Relaxed structures from a DFT study of Cu(111) under a methylated silica monolayer that faces it with 4 hydroxyl groups per Si8O12 cell

They can include metastable forms and reference structures, such as a clean host or a free molecule. Learned potentials proposed many of the starting structures, and made any amorphous part.

A slab (C4Cu64H16O16Si8), relaxed in r2SCAN+rVV10 with the first 32 atoms held:
108
Lattice="10.07 0 0 -5.035 8.7208 0 0 0 30" pbc="T T F"
Cu 0 0 7.5
Cu 2.517 0 7.5
Cu 5.035 0 7.5
Cu 7.552 0 7.5
Cu -1.259 2.18 7.5
Cu 1.259 2.18 7.5
Cu 3.776 2.18 7.5
Cu 6.294 2.18 7.5
Cu -2.518 4.36 7.5
Cu 0 4.36 7.5
Cu 2.517 4.36 7.5
Cu 5.035 4.36 7.5
Cu -3.776 6.541 7.5
Cu -1.259 6.541 7.5
Cu 1.259 6.541 7.5
Cu 3.776 6.541 7.5
Cu 0 1.453 9.556
Cu 2.517 1.453 9.556
Cu 5.035 1.453 9.556
Cu 7.552 1.453 9.556
Cu -1.259 3.634 9.556
Cu 1.259 3.634 9.556
Cu 3.776 3.634 9.556
Cu 6.294 3.634 9.556
Cu -2.518 5.814 9.556
Cu 0 5.814 9.556
Cu 2.517 5.814 9.556
Cu 5.035 5.814 9.556
Cu -3.776 7.994 9.556
Cu -1.259 7.994 9.556
Cu 1.259 7.994 9.556
Cu 3.776 7.994 9.556
Cu 1.257 0.723 11.576
Cu 3.778 0.718 11.574
Cu 6.292 0.726 11.584
Cu 8.812 0.72 11.569
Cu 0.002 2.926 11.598
Cu 2.516 2.911 11.571
Cu 5.038 2.923 11.605
Cu 7.547 2.913 11.574
Cu -1.247 5.084 11.613
Cu 1.247 5.086 11.614
Cu 3.788 5.084 11.614
Cu 6.282 5.086 11.614
Cu -2.517 7.264 11.586
Cu 0.002 7.267 11.591
Cu 2.517 7.263 11.584
Cu 5.035 7.266 11.588
Cu -0.002 0.004 13.619
Cu 2.512 0.001 13.622
Cu 5.037 0.001 13.626
Cu 7.555 0 13.62
Cu 1.262 2.166 13.591
Cu 3.767 2.16 13.565
Cu 6.303 2.165 13.609
Cu 8.8 2.172 13.557
Cu -2.515 4.361 13.607
Cu 2.512 4.355 13.603
Cu -3.772 6.56 13.624
Cu -1.26 6.558 13.622
Cu 1.264 6.556 13.629
Cu 3.773 6.56 13.625
Cu 0.002 4.368 13.74
Cu 5.038 4.367 13.731
H 8.729 1.044 15.602
H 2.601 1.714 15.673
O 4.94 4.127 15.94
O -0.084 4.105 16.047
H -0.473 3.21 16.125
H 4.332 3.371 16.069
O 8.915 1.462 16.47
O 3.103 1.921 16.488
O 6.714 5.679 17.158
Si 5.276 4.956 17.316
O 1.635 5.667 17.323
O -2.096 8.094 17.406
Si 0.271 4.812 17.48
O 4.208 6.123 17.602
O 2.606 8.156 17.743
Si 2.952 0.949 17.79
Si 8.066 0.991 17.78
O 6.707 1.853 17.909
O -0.874 5.836 17.965
Si -2.303 6.591 18.02
Si 2.738 6.577 18.106
O 5.187 3.881 18.536
O 1.585 1.248 18.595
O 0.402 3.631 18.585
O 4.218 1.365 18.718
Si 5.522 2.325 18.912
O 9.052 1.372 19.018
Si 0.406 2.146 19.251
C -2.893 6.724 19.765
H -3.86 7.231 19.798
C 2.558 6.34 19.927
H 2.737 5.297 20.197
H -3.011 5.737 20.218
H 1.551 6.605 20.258
H -2.192 7.299 20.375
H 3.269 6.962 20.476
C 6.048 2.233 20.674
H 6.944 2.833 20.84
H 6.279 1.203 20.956
C 0.675 2.31 21.063
H 5.263 2.597 21.339
H 1.635 2.787 21.268
H 0.674 1.33 21.545
H -0.107 2.916 21.525

A slab (C4Cu64H16O16Si8), relaxed in r2SCAN+rVV10 with the first 32 atoms held:
108
Lattice="10.07 0 0 -5.035 8.7208 0 0 0 30" pbc="T T F"
Cu 0 0 7.5
Cu 2.517 0 7.5
Cu 5.035 0 7.5
Cu 7.552 0 7.5
Cu -1.259 2.18 7.5
Cu 1.259 2.18 7.5
Cu 3.776 2.18 7.5
Cu 6.294 2.18 7.5
Cu -2.518 4.36 7.5
Cu 0 4.36 7.5
Cu 2.517 4.36 7.5
Cu 5.035 4.36 7.5
Cu -3.776 6.541 7.5
Cu -1.259 6.541 7.5
Cu 1.259 6.541 7.5
Cu 3.776 6.541 7.5
Cu 0 1.453 9.556
Cu 2.517 1.453 9.556
Cu 5.035 1.453 9.556
Cu 7.552 1.453 9.556
Cu -1.259 3.634 9.556
Cu 1.259 3.634 9.556
Cu 3.776 3.634 9.556
Cu 6.294 3.634 9.556
Cu -2.518 5.814 9.556
Cu 0 5.814 9.556
Cu 2.517 5.814 9.556
Cu 5.035 5.814 9.556
Cu -3.776 7.994 9.556
Cu -1.259 7.994 9.556
Cu 1.259 7.994 9.556
Cu 3.776 7.994 9.556
Cu 1.255 0.729 11.586
Cu 3.769 0.733 11.574
Cu 6.309 0.721 11.606
Cu 8.804 0.717 11.615
Cu 0.003 2.919 11.613
Cu 2.518 2.909 11.591
Cu 5.033 2.906 11.584
Cu 7.555 2.899 11.574
Cu -1.242 5.08 11.598
Cu 1.252 5.078 11.614
Cu 3.772 5.089 11.584
Cu 6.288 5.091 11.569
Cu -2.521 7.268 11.576
Cu 0.003 7.264 11.571
Cu 2.521 7.279 11.614
Cu 5.034 7.268 11.588
Cu 5.013 0.001 13.566
Cu -1.257 2.182 13.607
Cu 1.273 2.17 13.623
Cu 3.777 2.181 13.626
Cu 6.285 2.195 13.609
Cu 2.534 4.357 13.629
Cu 5.036 4.362 13.621
Cu 7.539 4.355 13.557
Cu -3.774 6.537 13.619
Cu 1.252 6.539 13.603
Cu 3.791 6.528 13.625
Cu -1.27 6.551 13.592
Cu -5.017 8.715 13.624
Cu -2.52 8.716 13.622
Cu 7.56 0 13.731
Cu 0.007 4.359 13.74
H 6.529 4.871 15.599
H -1.007 7.945 15.68
O 7.298 0.036 15.945
O -0.264 4.422 16.043
H -1.234 4.532 16.121
H 1.304 8.606 16.071
O 6.985 4.819 16.466
O -0.575 8.271 16.495
O 9.524 0.806 17.165
O 1.948 5.13 17.32
Si 3.146 8.639 17.322
O 2.174 0.688 17.413
Si 0.523 4.382 17.477
O 3.626 7.133 17.613
O 4.591 4.731 17.734
Si 6.15 4.321 17.775
Si -1.487 8.636 17.799
O 6.218 2.714 17.909
Si 0.77 1.264 18.026
O 0.831 2.879 17.969
Si 3.287 5.629 18.106
O 7.203 0.38 18.54
O -0.433 5.095 18.576
O -1.908 7.309 18.617
O 4.541 0.811 18.718
Si 6.027 1.453 18.913
O 6.97 4.987 19.014
Si -1.718 5.831 19.254
C 0.59 0.69 19.772
H -4.489 8.319 19.807
C 2.996 5.574 19.927
H -0.324 1.081 20.224
H 2.726 4.566 20.249
H 2.18 6.246 20.204
H 1.438 1.01 20.382
H 3.89 5.878 20.475
C 6.21 1.957 20.674
H 7.179 2.431 20.841
H 5.436 2.673 20.957
C -1.438 5.96 21.067
H 6.131 1.095 21.34
H -0.545 6.552 21.278
H -1.302 4.975 21.516
H -2.286 6.442 21.558

A slab (C4Cu64H16O16Si8), relaxed in r2SCAN+rVV10 with the first 32 atoms held:
108
Lattice="10.07 0 0 -5.035 8.7208 0 0 0 30" pbc="T T F"
Cu 0 0 7.5
Cu 2.517 0 7.5
Cu 5.035 0 7.5
Cu 7.552 0 7.5
Cu -1.259 2.18 7.5
Cu 1.259 2.18 7.5
Cu 3.776 2.18 7.5
Cu 6.294 2.18 7.5
Cu -2.518 4.36 7.5
Cu 0 4.36 7.5
Cu 2.517 4.36 7.5
Cu 5.035 4.36 7.5
Cu -3.776 6.541 7.5
Cu -1.259 6.541 7.5
Cu 1.259 6.541 7.5
Cu 3.776 6.541 7.5
Cu 0 1.453 9.556
Cu 2.517 1.453 9.556
Cu 5.035 1.453 9.556
Cu 7.552 1.453 9.556
Cu -1.259 3.634 9.556
Cu 1.259 3.634 9.556
Cu 3.776 3.634 9.556
Cu 6.294 3.634 9.556
Cu -2.518 5.814 9.556
Cu 0 5.814 9.556
Cu 2.517 5.814 9.556
Cu 5.035 5.814 9.556
Cu -3.776 7.994 9.556
Cu -1.259 7.994 9.556
Cu 1.259 7.994 9.556
Cu 3.776 7.994 9.556
Cu 1.248 0.723 11.614
Cu 3.788 0.726 11.616
Cu 6.283 0.724 11.612
Cu 8.824 0.726 11.615
Cu -0.001 2.907 11.592
Cu 2.518 2.903 11.587
Cu 5.034 2.906 11.592
Cu 7.554 2.902 11.585
Cu -1.257 5.086 11.581
Cu 1.256 5.078 11.573
Cu 3.778 5.084 11.579
Cu 6.291 5.078 11.57
Cu -2.515 7.273 11.571
Cu -0.005 7.286 11.602
Cu 2.518 7.272 11.571
Cu 5.031 7.286 11.598
Cu -1.263 2.195 13.63
Cu 1.262 2.198 13.622
Cu 3.772 2.196 13.631
Cu 6.298 2.199 13.62
Cu -2.515 4.362 13.618
Cu -0.003 4.363 13.628
Cu 2.52 4.362 13.622
Cu 5.033 4.364 13.627
Cu -1.268 6.528 13.605
Cu 1.261 6.526 13.561
Cu 3.768 6.526 13.595
Cu 6.298 6.526 13.552
Cu -2.513 8.717 13.606
Cu 2.521 8.717 13.601
Cu -0.001 0.006 13.74
Cu 5.034 0.008 13.739
H -2.817 5.924 15.604
H 2.347 6.041 15.607
O -4.877 8.48 16.007
O 0.25 8.575 16.025
H -4.314 7.684 16.097
H 0.836 7.794 16.108
O -3.218 6.167 16.467
O 1.928 6.277 16.462
O 3.585 1.465 17.246
O 8.566 1.384 17.266
Si -0.164 0.493 17.436
O 2.142 3.768 17.434
Si 4.87 0.508 17.469
O 7.114 3.683 17.484
Si -2.826 5.272 17.772
Si 2.246 5.35 17.765
O 1.037 1.453 17.906
O 6.074 1.367 18.11
Si 7.45 2.218 18.127
Si 2.416 2.28 18.052
O -1.303 5.515 18.247
O 3.738 5.592 18.327
O -0.468 8.015 18.503
O 4.714 8.051 18.56
O 6.25 5.838 18.928
O 1.188 5.885 18.875
Si -0.312 6.498 19.072
Si 4.785 6.529 19.133
C 2.896 2.425 19.829
C 8.052 2.422 19.86
H -1.071 2.968 19.865
H 3.844 2.961 19.921
H 3.021 1.439 20.281
H 8.219 1.452 20.333
H 2.142 2.97 20.402
H 7.336 2.98 20.468
C -0.715 6.507 20.867
C 4.396 6.572 20.93
H -1.74 6.85 21.022
H 3.392 6.97 21.09
H -0.626 5.507 21.294
H 4.432 5.57 21.363
H -0.047 7.173 21.418
H 5.101 7.203 21.474

A slab (C4Cu64H16O16Si8), relaxed in r2SCAN+rVV10 with the first 32 atoms held:
108
Lattice="10.07 0 0 -5.035 8.7208 0 0 0 30" pbc="T T F"
Cu 0 0 7.5
Cu 2.517 0 7.5
Cu 5.035 0 7.5
Cu 7.552 0 7.5
Cu -1.259 2.18 7.5
Cu 1.259 2.18 7.5
Cu 3.776 2.18 7.5
Cu 6.294 2.18 7.5
Cu -2.518 4.36 7.5
Cu 0 4.36 7.5
Cu 2.517 4.36 7.5
Cu 5.035 4.36 7.5
Cu -3.776 6.541 7.5
Cu -1.259 6.541 7.5
Cu 1.259 6.541 7.5
Cu 3.776 6.541 7.5
Cu 0 1.453 9.556
Cu 2.517 1.453 9.556
Cu 5.035 1.453 9.556
Cu 7.552 1.453 9.556
Cu -1.259 3.634 9.556
Cu 1.259 3.634 9.556
Cu 3.776 3.634 9.556
Cu 6.294 3.634 9.556
Cu -2.518 5.814 9.556
Cu 0 5.814 9.556
Cu 2.517 5.814 9.556
Cu 5.035 5.814 9.556
Cu -3.776 7.994 9.556
Cu -1.259 7.994 9.556
Cu 1.259 7.994 9.556
Cu 3.776 7.994 9.556
Cu 1.256 0.73 11.564
Cu 3.781 0.732 11.578
Cu 6.289 0.729 11.565
Cu 8.812 0.731 11.567
Cu -0.001 2.909 11.584
Cu 2.519 2.906 11.588
Cu 5.034 2.91 11.586
Cu 7.554 2.908 11.582
Cu -1.258 5.098 11.621
Cu 1.259 5.082 11.59
Cu 3.778 5.097 11.621
Cu 6.294 5.083 11.591
Cu -2.506 7.257 11.601
Cu -0.01 7.261 11.613
Cu 2.529 7.254 11.6
Cu 5.023 7.26 11.605
Cu 0.002 0.018 13.589
Cu 2.512 0.022 13.563
Cu 5.043 0.019 13.607
Cu 7.545 0.011 13.554
Cu 1.255 2.177 13.622
Cu 3.78 2.183 13.627
Cu 6.296 2.179 13.62
Cu 8.81 2.18 13.619
Cu 0.009 4.342 13.626
Cu 2.515 4.343 13.626
Cu 5.044 4.346 13.631
Cu 7.548 4.341 13.626
Cu 1.264 6.53 13.607
Cu 6.291 6.536 13.602
Cu -1.254 6.535 13.73
Cu 3.78 6.534 13.74
H 7.489 1.139 15.598
H 1.344 0.468 15.67
O -1.354 6.772 15.941
O 3.697 6.796 16.04
H -1.965 7.526 16.069
H 3.311 7.692 16.12
O 1.839 0.254 16.487
O 7.667 0.717 16.466
O 0.425 5.225 17.157
O 5.42 5.24 17.32
Si -1.014 5.946 17.317
O 1.669 2.802 17.401
Si 4.051 6.087 17.472
O -2.079 4.778 17.608
O 6.388 2.746 17.729
Si 1.695 1.227 17.789
Si 6.815 1.19 17.773
O 5.458 0.326 17.903
O 2.912 5.053 17.948
Si 1.478 4.307 18.014
Si 6.518 4.323 18.102
O -1.101 7.023 18.536
O 0.337 0.92 18.608
O 4.169 7.266 18.58
O 2.97 0.822 18.709
Si -0.764 8.58 18.907
O 7.799 0.814 19.013
Si 9.216 0.029 19.251
H -0.072 3.679 19.803
C 0.898 4.181 19.763
C 6.328 4.547 19.924
H 5.318 4.284 20.246
H 0.789 5.169 20.216
H 6.512 5.587 20.203
H 1.599 3.602 20.369
H 7.033 3.917 20.472
C -0.238 8.675 20.668
H 0.656 8.073 20.836
H 5.031 0.984 20.95
C 4.438 8.576 21.064
H 5.394 8.092 21.273
H -1.025 8.314 21.334
H 3.649 7.974 21.518
H 9.476 0.832 21.552

A slab (C4Cu64H16O16Si8), relaxed in r2SCAN+rVV10 with the first 32 atoms held:
108
Lattice="10.07 0 0 -5.035 8.7208 0 0 0 30" pbc="T T F"
Cu 0 0 7.5
Cu 2.517 0 7.5
Cu 5.035 0 7.5
Cu 7.552 0 7.5
Cu -1.259 2.18 7.5
Cu 1.259 2.18 7.5
Cu 3.776 2.18 7.5
Cu 6.294 2.18 7.5
Cu -2.518 4.36 7.5
Cu 0 4.36 7.5
Cu 2.517 4.36 7.5
Cu 5.035 4.36 7.5
Cu -3.776 6.541 7.5
Cu -1.259 6.541 7.5
Cu 1.259 6.541 7.5
Cu 3.776 6.541 7.5
Cu 0 1.453 9.556
Cu 2.517 1.453 9.556
Cu 5.035 1.453 9.556
Cu 7.552 1.453 9.556
Cu -1.259 3.634 9.556
Cu 1.259 3.634 9.556
Cu 3.776 3.634 9.556
Cu 6.294 3.634 9.556
Cu -2.518 5.814 9.556
Cu 0 5.814 9.556
Cu 2.517 5.814 9.556
Cu 5.035 5.814 9.556
Cu -3.776 7.994 9.556
Cu -1.259 7.994 9.556
Cu 1.259 7.994 9.556
Cu 3.776 7.994 9.556
Cu 1.251 0.729 11.574
Cu 3.78 0.726 11.572
Cu 6.3 0.738 11.613
Cu 8.811 0.726 11.591
Cu -0.002 2.909 11.585
Cu 2.516 2.91 11.579
Cu 5.049 2.897 11.602
Cu 7.545 2.899 11.611
Cu -1.253 5.098 11.613
Cu 1.259 5.086 11.591
Cu 3.768 5.09 11.574
Cu 6.298 5.087 11.572
Cu -2.503 7.257 11.602
Cu -0.008 7.26 11.611
Cu 2.515 7.27 11.585
Cu 5.034 7.271 11.579
Cu 2.507 0.014 13.568
Cu 5.034 0.005 13.6
Cu -1.24 2.174 13.619
Cu 1.262 2.183 13.623
Cu 3.761 2.183 13.598
Cu 0.012 4.348 13.628
Cu -2.518 4.365 13.6
Cu 2.519 4.358 13.629
Cu 5.024 4.374 13.568
Cu 1.278 6.534 13.619
Cu 3.779 6.543 13.623
Cu 6.279 6.544 13.598
Cu -5.033 8.718 13.629
Cu 2.53 8.709 13.628
Cu 6.3 2.175 13.731
Cu -1.252 6.535 13.731
H 2.59 1.255 15.653
H 5.107 5.616 15.653
O 6.236 2.416 15.992
O -1.317 6.776 15.992
H 5.876 3.321 16.09
H -1.677 7.682 16.09
O 2.656 0.727 16.474
O 5.173 5.087 16.474
O 6.747 0.096 17.185
O -0.806 4.457 17.185
Si 6.631 1.696 17.41
Si -0.922 6.056 17.41
O 0.599 2.176 17.466
O 3.117 6.537 17.466
Si 1.799 1.14 17.799
Si 4.316 5.501 17.799
O 8.051 2.239 17.962
O 0.498 6.599 17.962
Si -0.633 3.08 18.054
Si 1.885 7.44 18.054
O 3.728 4.122 18.403
O -3.824 8.482 18.403
O 5.463 2.056 18.48
O -2.089 6.417 18.48
O 2.828 1.737 18.904
O 5.346 6.097 18.904
Si 4.113 2.71 19.119
Si -3.439 7.07 19.119
C -0.279 3.494 19.817
C 2.239 7.854 19.817
H 0.655 4.057 19.891
H 3.173 8.417 19.891
H -1.078 4.101 20.249
H 1.44 8.461 20.249
H -0.175 2.589 20.421
H 2.343 6.949 20.421
C 4.39 2.954 20.921
C -3.163 7.314 20.921
H 5.214 3.651 21.086
H -2.339 8.011 21.086
H 4.639 2.013 21.415
H 3.498 3.362 21.401
H -2.913 6.373 21.415
H -4.054 7.723 21.401

A slab (C4H16O16Si8), relaxed in r2SCAN+rVV10 with the first 44 atoms held:
44
Lattice="10.07 0 0 -5.035 8.7208 0 0 0 30" pbc="T T F"
Si 6.628 1.656 17.513
H 3.054 1.52 15.808
H 5.531 5.883 15.782
O 6.186 2.295 16.094
H 5.967 3.237 16.063
O -1.327 6.67 16.105
H -1.556 7.609 16.079
O 2.612 0.807 16.274
O 5.113 5.165 16.265
O 6.734 0.052 17.319
O -0.801 4.415 17.32
O 0.584 2.137 17.455
Si -0.91 6.018 17.524
O 3.097 6.502 17.455
Si 1.824 1.124 17.671
Si 4.335 5.485 17.667
O 8.06 2.189 18.045
Si -0.62 3.017 18.133
O 0.514 6.547 18.086
Si 1.9 7.384 18.142
O 3.809 4.038 18.155
O -3.739 8.398 18.156
O 5.507 2.011 18.645
O -2.048 6.363 18.642
O 2.854 1.7 18.784
O 5.37 6.059 18.775
Si 4.101 2.712 19.06
Si -3.452 7.068 19.056
C -0.204 3.35 19.9
C 2.344 7.737 19.899
H 3.262 8.328 19.943
H 0.716 3.937 19.967
H -1.001 3.916 20.388
H 1.554 8.306 20.394
H -0.054 2.423 20.457
H 2.507 6.817 20.464
C 4.153 3.138 20.848
C -3.401 7.487 20.846
H 4.936 3.875 21.039
H -2.611 8.216 21.041
H 3.202 3.559 21.18
H -4.348 7.917 21.176
H 4.364 2.256 21.456
H -3.201 6.602 21.452
